Relaxed crystal structures

AgAlGeTe4 (I-4), relaxed in HSEsol:
{"group": "I-4", "cell": {"a": 6.086, "c": 11.447}, "sites": [["Ag", "2a", 0, 0, 0], ["Al", "2c", 0, 0.5, 0.25], ["Ge", "2b", 0, 0, 0.5], ["Te", "8g", 0.2211, 0.2531, 0.6381]]}

AgAlSnSe4 (I-4), relaxed in HSEsol:
{"group": "I-4", "cell": {"a": 5.896, "c": 10.625}, "sites": [["Ag", "2a", 0, 0, 0], ["Al", "2c", 0, 0.5, 0.25], ["Sn", "2b", 0, 0, 0.5], ["Se", "8g", 0.2402, 0.2451, 0.6431]]}

AgAlGeSe4 (I-4), relaxed in HSEsol:
{"group": "I-4", "cell": {"a": 5.765, "c": 10.309}, "sites": [["Ag", "2a", 0, 0, 0], ["Al", "2c", 0, 0.5, 0.25], ["Ge", "2b", 0, 0, 0.5], ["Se", "8g", 0.2228, 0.2375, 0.6386]]}

CuAlSnSe4 (I-4), relaxed in HSEsol:
{"group": "I-4", "cell": {"a": 5.623, "c": 10.807}, "sites": [["Cu", "2a", 0, 0, 0], ["Al", "2c", 0, 0.5, 0.25], ["Sn", "2b", 0, 0, 0.5], ["Se", "8g", 0.2501, 0.2671, 0.6368]]}

CuInSnSe4 (I-4), relaxed in HSEsol:
{"group": "I-4", "cell": {"a": 5.625, "c": 11.379}, "sites": [["Cu", "2a", 0, 0, 0], ["In", "2c", 0, 0.5, 0.25], ["Sn", "2b", 0, 0, 0.5], ["Se", "8g", 0.2326, 0.2836, 0.6296]]}

CuAlSnSe4 (P222), relaxed in HSEsol:
{"group": "P222", "cell": {"a": 5.386, "b": 5.525, "c": 5.696}, "sites": [["Cu", "1a", 0, 0, 0], ["Al", "1f", 0.5, 0, 0.5], ["Sn", "1g", 0, 0.5, 0.5], ["Se", "4u", 0.2747, 0.2514, 0.2299]]}

CuAlSnS4 (P222), relaxed in HSEsol:
{"group": "P222", "cell": {"a": 5.118, "b": 5.286, "c": 5.44}, "sites": [["Cu", "1a", 0, 0, 0], ["Al", "1f", 0.5, 0, 0.5], ["Sn", "1g", 0, 0.5, 0.5], ["S", "4u", 0.2713, 0.2469, 0.2374]]}

CuAlSnSe4 (I-4), relaxed in HSEsol:
{"group": "I-4", "cell": {"a": 5.453, "c": 11.363}, "sites": [["Al", "2a", 0, 0, 0], ["Cu", "2c", 0, 0.5, 0.25], ["Sn", "2b", 0, 0, 0.5], ["Se", "8g", 0.2476, 0.2751, 0.6354]]}

CuAlSiSe4 (P222), relaxed in HSEsol:
{"group": "P222", "cell": {"a": 5.387, "b": 5.084, "c": 5.671}, "sites": [["Cu", "1a", 0, 0, 0], ["Al", "1f", 0.5, 0, 0.5], ["Si", "1g", 0, 0.5, 0.5], ["Se", "4u", 0.2529, 0.2747, 0.2468]]}

CuAlSnSe4 (I-4), relaxed in HSEsol:
{"group": "I-4", "cell": {"a": 5.562, "c": 11.009}, "sites": [["Cu", "2a", 0, 0, 0], ["Sn", "2c", 0, 0.5, 0.25], ["Al", "2b", 0, 0, 0.5], ["Se", "8g", 0.2266, 0.2686, 0.6253]]}
